Relaxed structures from a DFT study of perovskite CaTiO3 with 1 Mg for Ti and 2 Ta for Ti in 8 formula units; lowest arrangement found, stress-free

They can include metastable forms, forms that only their symmetry keeps from distorting, and reference structures, such as a clean host or a free molecule. Many lattices were held, and may come from another functional. Learned potentials proposed many of the starting structures, and made any amorphous part.

A crystal, started in the perovskite structure (8 Ca, 1 Mg, 24 O, 2 Ta and 5 Ti atoms), loosely relaxed in PBEsol with the lattice free:
40
Lattice="7.7149 -0.0067 -0.0886 -0.0067 7.6507 -0.0006 -0.0885 -0.0006 7.6724" pbc="T T T"
O 2.267 1.56 0.006
O 5.431 2.209 0.024
Ca 7.397 3.792 0.018
O 5.449 5.472 -0.029
O 2.248 6.156 -0.01
Ca 3.836 3.799 0.162
O 1.657 3.847 1.438
O 7.682 6.111 1.515
O -0.013 1.594 1.594
O 5.373 -0.003 1.661
Ti 5.838 1.892 1.838
Ti 1.962 1.93 1.923
Ti 5.768 5.743 1.872
Ta 1.899 5.752 1.905
O 6.133 3.87 2.061
O 3.766 2.268 2.209
O 3.818 5.406 2.21
O 2.136 0.026 2.379
Ca -0.01 0.077 3.649
Ca 4.167 0.068 3.714
O 6.05 1.659 3.7
O 1.506 2.304 3.804
O 1.519 5.378 3.824
O 6.052 6.053 3.753
Ca 3.735 3.818 3.982
Ca 7.398 3.798 4.014
O 3.718 1.595 5.359
O 5.473 3.928 5.37
O 3.713 6.1 5.38
O 1.402 0.007 5.493
Ta 1.852 1.942 5.744
Mg 5.705 1.938 5.701
Ti 5.799 5.75 5.728
Ti 1.922 5.784 5.721
O 2.288 3.872 5.994
O 5.917 7.599 6.025
O -0.024 2.283 6.116
O -0.064 5.439 6.111
Ca 4.036 0.059 7.39
Ca 0.017 0.039 7.49

A crystal, started in the perovskite structure (8 Ca, 1 Mg, 24 O, 2 Ta and 5 Ti atoms), relaxed in PBEsol with the lattice free:
40
Lattice="7.7105 -0.0974 0.0057 -0.0974 7.6805 0.0043 0.0057 0.0043 7.6536" pbc="T T T"
O 1.475 5.553 0.007
Ca 3.837 7.461 0.007
Ca 0.173 7.604 0.029
Ca 0.138 3.601 0.067
Ca 4.001 3.586 0.091
O 6.082 3.843 1.515
O 0.067 1.59 1.583
O 3.774 5.386 1.577
O 2.173 7.641 1.634
Ti 1.905 1.896 1.91
Mg 5.756 1.863 1.914
Ti 1.847 5.734 1.868
Ta 5.716 5.707 1.902
O 3.736 2.244 2.234
O 1.537 3.864 2.197
O -0.052 6.119 2.251
O 5.342 7.563 2.326
Ca 7.495 0.128 3.743
Ca 3.669 0.22 3.761
Ca 3.532 3.92 3.791
Ca 7.564 3.948 3.818
O 2.268 5.944 3.831
O 1.665 1.557 3.852
O 6.21 2.13 3.876
O 5.499 5.23 3.852
O 3.828 2.218 5.376
O 1.576 3.823 5.436
O -0.039 6.097 5.38
O 5.368 7.601 5.359
Ta 5.763 1.862 5.739
Ti 1.9 1.954 5.724
Ti 5.622 5.679 5.747
Ti 1.773 5.819 5.674
O 2.265 -0.017 6.03
O -0.006 1.605 6.091
O 6.091 3.803 6.125
O 3.835 5.4 6.09
O 5.31 1.599 7.603
O 2.146 2.248 7.62
O 5.952 6.187 7.635

A crystal, started in the perovskite structure (8 Ca, 1 Mg, 24 O, 2 Ta and 5 Ti atoms), relaxed in r2SCAN+rVV10 with the lattice free:
40
Lattice="7.7125 -0.0868 0.0032 -0.0867 7.6843 0.0048 0.0032 0.0048 7.6609" pbc="T T T"
O 1.49 5.562 0.005
Ca 3.847 7.486 0.013
Ca 0.169 7.612 0.03
Ca 0.136 3.612 0.065
Ca 3.998 3.598 0.087
O 6.083 3.852 1.527
O 0.065 1.599 1.596
O 3.783 5.397 1.583
O 2.178 7.647 1.643
Ti 1.905 1.906 1.914
Mg 5.76 1.872 1.913
Ti 1.857 5.746 1.878
Ta 5.724 5.716 1.905
O 3.743 2.239 2.225
O 1.548 3.868 2.191
O -0.046 6.117 2.246
O 5.358 7.575 2.309
Ca 7.504 0.135 3.744
Ca 3.677 0.22 3.761
Ca 3.55 3.92 3.795
Ca 7.573 3.943 3.815
O 2.269 5.949 3.832
O 1.668 1.575 3.855
O 6.189 2.135 3.876
O 5.508 5.251 3.852
O 3.831 2.226 5.394
O 1.577 3.83 5.45
O -0.033 6.104 5.392
O 5.376 7.613 5.369
Ti 1.903 1.948 5.733
Ta 5.766 1.872 5.743
Ti 1.781 5.814 5.688
Ti 5.634 5.694 5.752
O 2.265 -0.011 6.027
O -0.006 1.605 6.084
O 6.098 3.812 6.119
O 3.843 5.407 6.088
O 5.335 1.612 7.609
O 2.144 2.241 7.627
O 5.958 6.186 7.641

A crystal, started in the perovskite structure (8 Ca, 1 Mg, 24 O, 2 Ta and 5 Ti atoms), relaxed in LDA with the lattice free:
40
Lattice="7.633 -0.104 0.0052 -0.1039 7.6048 0.0064 0.0052 0.0064 7.5737" pbc="T T T"
Ca 0.175 7.518 0.034
Ca 3.97 3.543 0.086
Ca 0.144 3.558 0.065
O 6.024 3.793 1.484
O 3.726 5.324 1.544
O 0.059 1.565 1.56
O 2.151 7.569 1.606
Mg 5.696 1.839 1.892
Ti 1.883 1.886 1.894
Ta 5.651 5.643 1.885
Ti 1.83 5.69 1.88
O 3.703 2.228 2.22
O 1.511 3.825 2.179
O -0.054 6.067 2.234
O 5.274 7.487 2.312
Ca 7.412 0.126 3.703
Ca 3.627 0.229 3.72
O 1.642 1.542 3.81
O 6.155 2.109 3.829
Ca 3.48 3.883 3.76
Ca 7.482 3.911 3.781
O 5.432 5.155 3.811
O 2.247 5.895 3.782
O 3.784 2.207 5.316
O -0.055 6.047 5.313
O 5.294 7.52 5.29
O 1.546 3.798 5.372
Ti 1.752 5.721 5.644
Ta 5.704 1.84 5.681
Ti 1.887 1.9 5.676
Ti 5.575 5.624 5.686
O 2.247 -0.005 5.97
O -0.005 1.583 6.038
O 3.779 5.343 6.03
O 6.033 3.765 6.074
O 5.239 1.569 7.53
O 2.123 2.246 7.542
O 5.889 6.136 7.549
O 1.449 5.507 7.571
Ca 3.801 7.367 7.578
